Relaxed structures: Im-3m Nb(110) on P2/c InTaO4(010)

10 cells of Nb(110) on 3 of InTaO4(010), with [3-31] along [10-1]; the film is strained by +1.9% and −4.3% in the plane and +1.6% along its normal. The learned potential PET-MAD placed the film on the substrate, for up to three pairs of terminations. DFT then relaxed up to 6 Å on each side of the interface, with the rest of the substrate held and the rest of the film rigid, and the same atoms of each slab alone.

The interface (In24Nb50O96Ta24), relaxed in r2SCAN+rVV10:
194
Lattice="4.957 5.1607 0 -9.5549 5.1607 0 0 0 46.08" pbc="T T F"
O -3.533 2.278 6.513
O 1.304 2.278 6.513
O -5.965 5.47 6.513
O -1.128 5.47 6.513
O 3.709 5.47 6.513
O -3.414 7.439 6.513
In -4.75 3.875 7.051
In 0.087 3.875 7.051
In -4.631 9.036 7.051
Ta -2.392 1.293 7.632
Ta -7.11 6.453 7.632
Ta -2.272 6.453 7.632
O -1.297 2.853 8.151
O -8.2 4.894 8.151
O -3.363 4.894 8.151
O 1.474 4.893 8.151
O -6.015 8.014 8.151
O -1.177 8.014 8.151
O -3.411 2.276 9.298
O 1.427 2.276 9.298
O -6.087 5.466 9.3
O -1.25 5.466 9.3
O 3.587 5.466 9.3
O -3.291 7.436 9.298
Ta -7.167 3.87 9.746
Ta -2.329 3.87 9.746
Ta 2.508 3.87 9.746
In 0.03 1.29 10.552
In -4.688 6.451 10.552
In 0.149 6.451 10.552
O -1.094 3.086 10.926
O -8.404 4.654 10.925
O -3.566 4.654 10.925
O 1.271 4.653 10.925
O -5.811 8.247 10.926
O -0.974 8.247 10.926
O -3.626 2.07 12.28
O 1.212 2.07 12.28
O -5.869 5.671 12.28
O -1.032 5.671 12.28
O 3.805 5.671 12.28
O -3.506 7.23 12.28
In -4.747 3.87 12.621
In 0.09 3.87 12.621
In -4.628 9.031 12.621
Ta -2.389 1.29 13.481
Ta -7.106 6.451 13.481
Ta -2.269 6.451 13.481
O -1.312 2.906 13.893
O -8.183 4.835 13.893
O -3.346 4.835 13.893
O 1.491 4.835 13.893
O -6.029 8.067 13.893
O -1.192 8.067 13.893
O -3.406 2.255 15.073
O 1.431 2.255 15.073
O -6.089 5.486 15.073
O -1.252 5.486 15.073
O 3.585 5.486 15.073
O -3.286 7.415 15.073
Ta -7.166 3.87 15.485
Ta -2.329 3.87 15.485
Ta 2.508 3.87 15.485
In 0.03 1.29 16.345
In -4.688 6.451 16.345
In 0.15 6.451 16.345
O -1.092 3.091 16.686
O -8.403 4.65 16.686
O -3.566 4.65 16.686
O 1.272 4.65 16.686
O -5.81 8.252 16.686
O -0.972 8.252 16.686
O -3.626 2.07 18.062
O 1.212 2.07 18.062
O -5.869 5.671 18.062
O -1.032 5.671 18.062
O 3.805 5.671 18.062
O -3.506 7.23 18.062
In -4.747 3.87 18.403
In 0.09 3.87 18.403
In -4.628 9.031 18.403
Ta -2.389 1.29 19.262
Ta -7.106 6.451 19.262
Ta -2.269 6.451 19.262
O -1.312 2.906 19.675
O -8.183 4.835 19.675
O -3.346 4.835 19.675
O 1.491 4.835 19.675
O -6.029 8.067 19.675
O -1.192 8.067 19.675
O -3.406 2.255 20.855
O 1.431 2.255 20.855
O -6.089 5.486 20.855
O -1.252 5.486 20.855
O 3.585 5.486 20.855
O -3.286 7.415 20.855
Ta -7.166 3.87 21.267
Ta -2.329 3.87 21.267
Ta 2.508 3.87 21.267
In 0.03 1.29 22.127
In -4.688 6.451 22.127
In 0.15 6.451 22.127
O -1.092 3.091 22.468
O -8.403 4.65 22.468
O -3.566 4.65 22.468
O 1.272 4.65 22.468
O -5.81 8.252 22.468
O -0.972 8.252 22.468
O 1.191 2.068 23.815
O -5.88 5.662 23.784
O -1.015 5.657 23.816
O 3.779 5.656 23.82
O -3.484 7.248 23.818
O -3.62 2.051 23.866
In -4.774 3.863 24.148
In 0.071 3.847 24.245
In -4.649 9.025 24.167
Ta -7.12 6.436 25.003
Ta -2.239 6.468 25.008
Ta 2.547 6.373 25.059
O -3.38 4.854 25.38
O -8.232 4.822 25.466
O -5.993 8.019 25.466
O -1.115 8.025 25.514
O -1.258 2.799 25.611
O 1.437 4.804 25.61
O -6.05 5.38 26.481
O -1.289 5.407 26.517
O -3.411 2.213 26.609
O 1.506 2.182 26.567
O 3.611 5.366 26.564
O -3.238 7.426 26.588
Ta -7.183 3.898 27.007
Ta -2.548 3.929 26.976
Ta 2.653 3.741 27.192
In -0.103 1.471 27.714
In -4.894 6.691 27.75
In 0.26 6.098 27.777
O -3.903 4.661 28.055
O 1.142 3.942 28.448
O -8.289 4.722 28.351
O -1.546 3.791 28.629
O -1.285 8.462 28.638
O 3.562 4.265 28.903
Nb -6.731 5.08 30.038
Nb -3.843 5.136 30.108
Nb 0.082 7.683 30.14
Nb -1.917 2.448 30.229
Nb 1.049 2.555 30.168
Nb -1.006 5.128 30.246
Nb 2.055 5.103 30.169
Nb -2.792 7.619 30.176
Nb -5.729 7.679 30.174
Nb -4.544 10.276 30.168
Nb -5.782 3.827 32.499
Nb -2.89 3.783 32.521
Nb 0.048 3.821 32.501
Nb 2.961 3.833 32.55
Nb -7.627 6.401 32.519
Nb -4.76 6.382 32.533
Nb -1.873 6.384 32.539
Nb 1.058 6.403 32.527
Nb -3.7 8.955 32.501
Nb -0.972 1.241 32.556
Nb -1.935 2.53 34.872
Nb 0.967 2.53 34.872
Nb -6.713 5.111 34.872
Nb -3.811 5.111 34.872
Nb -0.908 5.111 34.872
Nb 1.994 5.111 34.872
Nb 4.897 5.111 34.872
Nb -5.686 7.691 34.872
Nb -2.783 7.691 34.872
Nb 0.119 7.691 34.872
Nb -0.998 1.243 37.241
Nb -5.775 3.823 37.241
Nb -2.873 3.823 37.241
Nb 0.03 3.823 37.241
Nb 2.932 3.823 37.241
Nb -7.65 6.403 37.241
Nb -4.748 6.403 37.241
Nb -1.845 6.403 37.241
Nb 1.057 6.403 37.241
Nb -3.721 8.984 37.241
Nb -1.936 2.531 39.497
Nb 0.966 2.531 39.497
Nb -6.714 5.111 39.497
Nb -3.811 5.111 39.497
Nb -0.909 5.111 39.497
Nb 1.993 5.111 39.497
Nb 4.896 5.111 39.497
Nb -5.686 7.692 39.497
Nb -2.784 7.692 39.497
Nb 0.118 7.692 39.497

The strained slab of Im-3m Nb(110) alone (Nb50), relaxed in r2SCAN+rVV10:
50
Lattice="4.957 5.1607 0 -9.5549 5.1607 0 0 0 22.4" pbc="T T F"
Nb -1.988 2.242 6.573
Nb 0.912 2.243 6.575
Nb -6.764 4.825 6.577
Nb -3.864 4.826 6.576
Nb -0.961 4.825 6.578
Nb 1.943 4.826 6.574
Nb -5.736 7.407 6.574
Nb -2.837 7.406 6.574
Nb 0.067 7.405 6.575
Nb -4.713 9.984 6.573
Nb -1.05 0.952 8.835
Nb -5.826 3.534 8.837
Nb -2.924 3.533 8.836
Nb -0.022 3.533 8.836
Nb 2.882 3.534 8.835
Nb -7.701 6.114 8.836
Nb -4.798 6.115 8.836
Nb -1.897 6.114 8.837
Nb 1.006 6.114 8.836
Nb -3.771 8.694 8.836
Nb -1.985 2.24 11.202
Nb 0.917 2.24 11.202
Nb -6.763 4.82 11.202
Nb -3.86 4.82 11.202
Nb -0.958 4.82 11.202
Nb 1.945 4.82 11.202
Nb -5.735 7.4 11.202
Nb -2.833 7.4 11.202
Nb 0.07 7.4 11.202
Nb -4.708 9.981 11.202
Nb -1.047 0.952 13.571
Nb -5.825 3.532 13.571
Nb -2.922 3.532 13.571
Nb -0.02 3.532 13.571
Nb 2.882 3.532 13.571
Nb -7.7 6.113 13.571
Nb -4.797 6.113 13.571
Nb -1.895 6.113 13.571
Nb 1.007 6.113 13.571
Nb -3.77 8.693 13.571
Nb -1.986 2.24 15.827
Nb 0.917 2.24 15.827
Nb -6.763 4.821 15.827
Nb -3.861 4.821 15.827
Nb -0.959 4.821 15.827
Nb 1.944 4.821 15.827
Nb -5.736 7.401 15.827
Nb -2.834 7.401 15.827
Nb 0.069 7.401 15.827
Nb -4.709 9.981 15.827
